Relaxed point defects in LaNiZn (Pnma)

Each is one defect in a periodic cell, named by the atoms that it adds and removes. Nearby atoms may have rearranged, and its site needn't be the most stable one. Unless it was free, the lattice is the bulk crystal's, which may come from another functional.

One La vacancy (La15Ni16Zn16), relaxed in r2SCAN:
47
Lattice="-6.9319 0 8.0141 6.9319 -8.4028 0 13.8638 -16.8055 16.0282" pbc="T T T"
La 4.034 -7.352 2.444
Zn 6.082 -9.476 3.385
Zn 0.902 -3.245 4.481
Ni 5.336 -7.352 4.919
Ni -1.6 -3.189 4.951
La 3.175 -5.285 5.437
La -3.757 -1.017 5.437
La 6.67 -9.423 6.402
La -0.258 -5.384 6.728
Ni 8.79 -11.567 7.007
Ni 1.986 -7.352 7.039
Zn 4.476 -7.352 7.468
Zn -2.514 -3.145 7.463
Zn 9.435 -13.611 8.466
Zn 2.503 -9.496 8.466
Ni 5.058 -9.424 8.885
Ni -1.885 -5.157 8.91
La 7.245 -11.449 9.474
La 10.541 -15.755 10.391
La 3.799 -11.537 10.522
Ni 8.538 -13.58 10.958
Ni 1.606 -9.527 10.958
Zn 6.082 -13.632 11.399
Zn 12.953 -17.809 11.627
Zn 0.694 -7.352 11.914
Zn 7.834 -11.459 12.495
Ni 12.234 -15.755 12.998
Ni 5.331 -11.516 12.965
La 10.063 -13.68 13.438
La 3.131 -9.428 13.438
La 6.67 -13.685 14.416
La 13.606 -17.724 14.742
Ni 15.721 -19.943 15.021
Ni 8.78 -15.755 15.193
Zn 11.265 -15.755 15.497
Zn 4.418 -11.56 15.477
Zn 16.433 -22.067 16.478
Zn 9.501 -17.846 16.478
Ni 11.978 -17.95 16.924
Ni 5.058 -13.684 16.899
La 14.177 -20.062 17.488
La 7.246 -15.755 17.52
La 10.731 -19.973 18.536
Ni 15.512 -22.109 19.088
Ni 8.58 -17.805 19.088
Zn 12.953 -22.105 19.641
Zn 7.866 -15.755 20.529

One Ni vacancy (La16Ni15Zn16), relaxed in r2SCAN:
47
Lattice="-6.9319 0 8.0141 6.9319 -8.4028 0 13.8638 -16.8055 16.0282" pbc="T T T"
Zn 6.024 -9.453 3.521
Zn 0.905 -3.142 4.48
Ni 5.298 -7.352 4.987
La 3.102 -5.237 5.465
La -3.83 -1.065 5.465
La 6.541 -9.5 6.525
La -0.363 -5.241 6.528
Ni 8.759 -11.488 7.092
Ni 1.836 -7.352 7.076
Zn 4.377 -7.352 7.512
Zn -2.581 -3.15 7.544
Zn 9.508 -13.636 8.463
Zn 2.576 -9.471 8.463
Ni 5.11 -9.439 8.93
Ni -1.847 -5.264 8.949
La 0.362 -7.352 9.424
La 7.277 -11.568 9.493
La 10.727 -15.755 10.523
La 3.839 -11.506 10.578
Ni 8.56 -13.664 11.118
Ni 1.629 -9.443 11.118
Zn 12.976 -17.83 11.538
Zn 6.024 -13.654 11.536
Zn 0.789 -7.352 12.39
Zn 7.837 -11.563 12.494
Ni 5.296 -11.52 12.94
Ni 12.19 -15.755 12.972
La 10.032 -13.701 13.519
La 3.1 -9.407 13.519
La 13.501 -17.867 14.542
La 6.541 -13.608 14.539
Ni 15.691 -20.022 15.106
Zn 11.336 -15.755 15.594
Zn 4.351 -11.554 15.558
Zn 16.469 -21.967 16.569
Zn 9.537 -17.946 16.569
Ni 5.11 -13.668 16.945
Ni 12.016 -17.844 16.963
La 14.209 -19.942 17.507
La 7.303 -15.755 17.513
La 17.695 -24.158 18.599
La 10.771 -20.005 18.592
Ni 15.494 -22.077 19.084
Ni 8.562 -17.836 19.084
Zn 12.976 -22.083 19.553
Zn 7.814 -15.755 20.508
Ni 12.228 -19.99 20.954

One Zn vacancy (La16Ni16Zn15), relaxed in r2SCAN:
47
Lattice="-6.9319 0 8.0141 6.9319 -8.4028 0 13.8638 -16.8055 16.0282" pbc="T T T"
Ni 1.667 -5.193 3.065
Zn 6.06 -9.471 3.597
Zn 0.855 -3.257 4.538
Ni 5.315 -7.361 4.936
Ni -1.606 -3.149 4.96
La -3.792 -1.051 5.418
La 3.141 -5.252 5.473
La 6.6 -9.422 6.573
La -0.347 -5.349 6.59
Ni 8.786 -11.526 7.019
Ni 1.866 -7.376 7.123
Zn 4.394 -7.34 7.503
Zn -2.527 -3.173 7.512
Zn 2.706 -9.462 8.391
Zn 9.501 -13.651 8.465
Ni -1.8 -5.315 8.935
Ni 5.127 -9.445 8.977
La 7.316 -11.566 9.431
La 0.448 -7.428 9.636
La 10.835 -15.662 10.495
La 3.884 -11.601 10.534
Ni 8.601 -13.686 11.077
Zn 12.96 -17.851 11.499
Zn 6.091 -13.666 11.528
Zn 7.832 -11.539 12.452
Ni 0.749 -7.163 12.52
Ni 12.248 -15.768 12.908
Ni 5.302 -11.538 12.914
La 2.96 -9.325 13.359
La 10.05 -13.682 13.467
La 13.531 -17.85 14.521
La 6.635 -13.663 14.517
Ni 15.734 -19.944 15.094
Ni 8.803 -15.761 15.106
Zn 11.306 -15.811 15.538
Zn 4.362 -11.491 15.479
Zn 9.564 -17.863 16.429
Zn 16.471 -22.039 16.489
Ni 5.127 -13.604 16.9
Ni 12.11 -17.853 16.996
La 14.253 -19.92 17.492
La 7.332 -15.737 17.478
La 17.721 -24.165 18.545
La 10.785 -19.965 18.521
Ni 8.582 -17.863 19.086
Zn 13.017 -22.045 19.568
Zn 7.858 -15.748 20.476
